Relaxed structures: Cu(111) on TiO2-ended BaTiO3(001) (cubic perovskite structure)

The metal film is strained to fit the substrate, and the learned potential PET-MAD placed it. DFT then relaxed the substrate's upper half and the film's two nearest planes, with the rest of the film rigid.

The substrate's slab alone (15 Ba, 45 O and 15 Ti atoms), relaxed in r2SCAN+rVV10:
75
Lattice="3.9824 7.9648 0 -7.9648 3.9824 0 0 0 29.4819" pbc="T T F"
O -1.995 1.987 5.5
Ba -7.959 3.989 5.522
Ba -3.976 3.989 5.522
Ba 0.006 3.989 5.522
O -5.977 5.97 5.5
O -1.995 5.97 5.5
O 1.987 5.97 5.5
Ba -3.976 7.972 5.522
Ba 0.006 7.972 5.522
O -1.995 9.952 5.5
Ti -1.978 2.006 7.386
O -0.008 1.987 7.413
O -5.978 3.974 7.413
O -1.995 3.974 7.413
O 1.987 3.974 7.413
Ti -5.96 5.988 7.386
O -3.99 5.969 7.413
Ti -1.978 5.988 7.386
O -0.008 5.969 7.413
Ti 2.004 5.988 7.386
O -1.995 7.957 7.413
O 1.987 7.957 7.413
O -3.99 9.952 7.413
Ti -1.978 9.971 7.386
O -0.008 9.952 7.413
Ba 0 0 9.457
O -1.991 1.991 9.457
Ba -3.982 3.982 9.457
Ba 0 3.982 9.457
O -5.974 5.974 9.457
O -1.991 5.974 9.457
O 1.991 5.974 9.457
Ba -3.982 7.965 9.457
Ba 0 7.965 9.457
O -1.991 9.956 9.457
Ti -2.06 1.926 11.409
O -3.932 2.018 11.434
O 0.049 2.019 11.435
O -5.949 4.031 11.436
O -1.966 4.032 11.436
O 2.016 4.032 11.436
Ti -6.04 5.909 11.409
Ti -2.058 5.908 11.41
Ti 1.924 5.909 11.411
O -3.935 6.001 11.434
O 0.049 6.001 11.434
O -1.966 8.015 11.436
O 2.016 8.014 11.435
Ti -2.061 9.891 11.407
O -3.93 9.983 11.434
O -1.992 2.015 13.448
O -5.972 5.998 13.449
O -1.995 5.997 13.447
O 1.992 6 13.445
Ba -3.978 3.966 13.519
Ba 0.006 3.967 13.523
Ba -3.979 7.949 13.521
Ba 0.004 7.949 13.521
O -1.992 9.981 13.451
Ba -3.978 11.933 13.52
Ti -1.916 1.917 15.322
Ti -5.897 5.895 15.323
Ti -1.92 5.898 15.322
Ti 2.069 5.902 15.323
Ti -1.918 9.877 15.322
O -0.091 2.054 15.449
O -6.025 4.092 15.449
O -2.05 4.083 15.446
O 1.938 4.09 15.447
O -0.097 6.035 15.45
O -2.048 8.068 15.444
O 1.938 8.067 15.448
O -4.072 2.05 15.454
O -4.072 6.038 15.454
O -4.072 10.02 15.452

The substrate's slab alone (15 Ba, 45 O and 15 Ti atoms), relaxed in r2SCAN+rVV10:
75
Lattice="3.9824 7.9648 0 -7.9648 3.9824 0 0 0 29.4819" pbc="T T F"
O -1.995 1.987 5.5
Ba -7.959 3.989 5.522
Ba -3.976 3.989 5.522
Ba 0.006 3.989 5.522
O -5.977 5.97 5.5
O -1.995 5.97 5.5
O 1.987 5.97 5.5
Ba -3.976 7.972 5.522
Ba 0.006 7.972 5.522
O -1.995 9.952 5.5
Ti -1.978 2.006 7.386
O -0.008 1.987 7.413
O -5.978 3.974 7.413
O -1.995 3.974 7.413
O 1.987 3.974 7.413
Ti -5.96 5.988 7.386
O -3.99 5.969 7.413
Ti -1.978 5.988 7.386
O -0.008 5.969 7.413
Ti 2.004 5.988 7.386
O -1.995 7.957 7.413
O 1.987 7.957 7.413
O -3.99 9.952 7.413
Ti -1.978 9.971 7.386
O -0.008 9.952 7.413
Ba 0 0 9.457
O -1.991 1.991 9.457
Ba -3.982 3.982 9.457
Ba 0 3.982 9.457
O -5.974 5.974 9.457
O -1.991 5.974 9.457
O 1.991 5.974 9.457
Ba -3.982 7.965 9.457
Ba 0 7.965 9.457
O -1.991 9.956 9.457
Ti -1.984 1.983 11.404
O -0.005 1.992 11.428
O -5.975 3.987 11.428
O -1.993 3.987 11.428
O 1.989 3.987 11.428
Ti -5.966 5.966 11.404
O -3.988 5.975 11.428
Ti -1.984 5.966 11.404
O -0.005 5.975 11.428
Ti 1.998 5.966 11.404
O -1.993 7.97 11.428
O 1.989 7.97 11.428
Ti -1.984 9.948 11.404
O -3.988 9.957 11.428
O -0.005 9.957 11.428
O -2.004 2.003 13.434
O -5.986 5.985 13.434
O -2.004 5.985 13.434
O 1.979 5.985 13.434
O -2.004 9.968 13.434
Ba -3.972 3.971 13.506
Ba 0.011 3.971 13.506
Ba -3.972 7.953 13.506
Ba 0.011 7.953 13.506
Ba -3.972 11.936 13.506
Ti -1.914 1.913 15.31
Ti -5.896 5.895 15.31
Ti -1.914 5.895 15.31
Ti 2.068 5.895 15.31
Ti -1.914 9.878 15.31
O -4.082 2.05 15.435
O -0.1 2.051 15.435
O -6.034 4.081 15.435
O -2.051 4.081 15.435
O 1.931 4.081 15.435
O -4.082 6.033 15.435
O -0.1 6.033 15.435
O -2.052 8.064 15.435
O 1.931 8.064 15.435
O -4.082 10.015 15.435

The strained film alone (60 Cu atoms), relaxed in r2SCAN+rVV10:
60
Lattice="3.9824 7.9648 0 -7.9648 3.9824 0 0 0 29.4819" pbc="T T F"
Cu -1.4 0.704 17.687
Cu -3.258 2.297 17.687
Cu -0.869 3.093 17.687
Cu -5.117 3.89 17.687
Cu 1.521 3.89 17.687
Cu -2.727 4.686 17.687
Cu -6.975 5.483 17.687
Cu -0.338 5.483 17.687
Cu -4.586 6.279 17.687
Cu 2.052 6.279 17.687
Cu -2.196 7.076 17.687
Cu 0.193 7.872 17.687
Cu -4.055 8.669 17.687
Cu -1.665 9.465 17.687
Cu -3.524 11.058 17.687
Cu -0.418 1.74 19.759
Cu -4.666 2.537 19.759
Cu -2.277 3.333 19.759
Cu -6.524 4.13 19.759
Cu 0.113 4.13 19.759
Cu -4.135 4.926 19.759
Cu -1.746 5.723 19.759
Cu -5.994 6.519 19.759
Cu 0.644 6.519 19.759
Cu -3.604 7.316 19.759
Cu 3.033 7.316 19.759
Cu -1.215 8.112 19.759
Cu -5.462 8.909 19.759
Cu 1.175 8.909 19.759
Cu -3.073 9.705 19.759
Cu 0.031 0.392 21.835
Cu -1.827 1.985 21.835
Cu 0.563 2.782 21.835
Cu -3.685 3.578 21.835
Cu -1.296 4.375 21.835
Cu -5.544 5.171 21.835
Cu 1.093 5.171 21.835
Cu -3.154 5.968 21.835
Cu -0.765 6.764 21.835
Cu -5.013 7.561 21.835
Cu 1.625 7.561 21.835
Cu -2.623 8.357 21.835
Cu -0.234 9.153 21.835
Cu -4.482 9.95 21.835
Cu -2.092 10.746 21.835
Cu -3.243 2.251 23.891
Cu -0.853 3.047 23.891
Cu -5.101 3.844 23.891
Cu 1.536 3.844 23.891
Cu -2.712 4.64 23.891
Cu -6.96 5.437 23.891
Cu -0.323 5.437 23.891
Cu -4.57 6.233 23.891
Cu 2.067 6.233 23.891
Cu -2.181 7.03 23.891
Cu 0.208 7.826 23.891
Cu -4.039 8.623 23.891
Cu 2.598 8.623 23.891
Cu -1.65 9.419 23.891
Cu -3.508 11.012 23.891
